Relaxed crystal structures

Pb2GeSe3 (P-3m1), relaxed in r2SCAN+rVV10:
{"group": "P-3m1", "cell": {"a": 4.2, "c": 10.404}, "sites": [["Pb", "2d", "1/3", "2/3", 0.3229], ["Ge", "1a", 0, 0, 0], ["Se", "1b", 0, 0, 0.5], ["Se", "2d", "1/3", "2/3", 0.855]]}

PbGeSe2 (R-3m), relaxed in r2SCAN+rVV10:
{"group": "R-3m", "cell": {"a": 4.136, "c": 20.495}, "sites": [["Ge", "3a", 0, 0, 0], ["Pb", "3b", 0, 0, 0.5], ["Se", "6c", 0, 0, 0.2586]]}

SnGeSe2 (R-3m), relaxed in r2SCAN+rVV10:
{"group": "R-3m", "cell": {"a": 4.091, "c": 20.082}, "sites": [["Ge", "3a", 0, 0, 0], ["Sn", "3b", 0, 0, 0.5], ["Se", "6c", 0, 0, 0.2556]]}

PbGe2Se2 (P-3m1), relaxed in r2SCAN+rVV10:
{"group": "P-3m1", "cell": {"a": 4.253, "c": 8.883}, "sites": [["Pb", "1b", 0, 0, 0.5], ["Ge", "2d", "1/3", "2/3", 0.0374], ["Se", "2d", "1/3", "2/3", 0.3047]]}

Sn2GeSe3 (P3m1), relaxed in r2SCAN+rVV10:
{"group": "P3m1", "cell": {"a": 4.112, "c": 10.495}, "sites": [["Ge", "1a", 0, 0, 0.02], ["Se", "1c", "2/3", "1/3", 0.1465], ["Sn", "1b", "1/3", "2/3", 0.3448], ["Se", "1a", 0, 0, 0.4943], ["Sn", "1c", "2/3", "1/3", 0.694], ["Se", "1b", "1/3", "2/3", 0.8428]]}

GeAsSe (R-3m), relaxed in r2SCAN+rVV10:
{"group": "R-3m", "cell": {"a": 3.771, "c": 33.517}, "sites": [["As", "6c", 0, 0, 0.3525], ["Ge", "6c", 0, 0, 0.0796], ["Se", "6c", 0, 0, 0.2139]]}
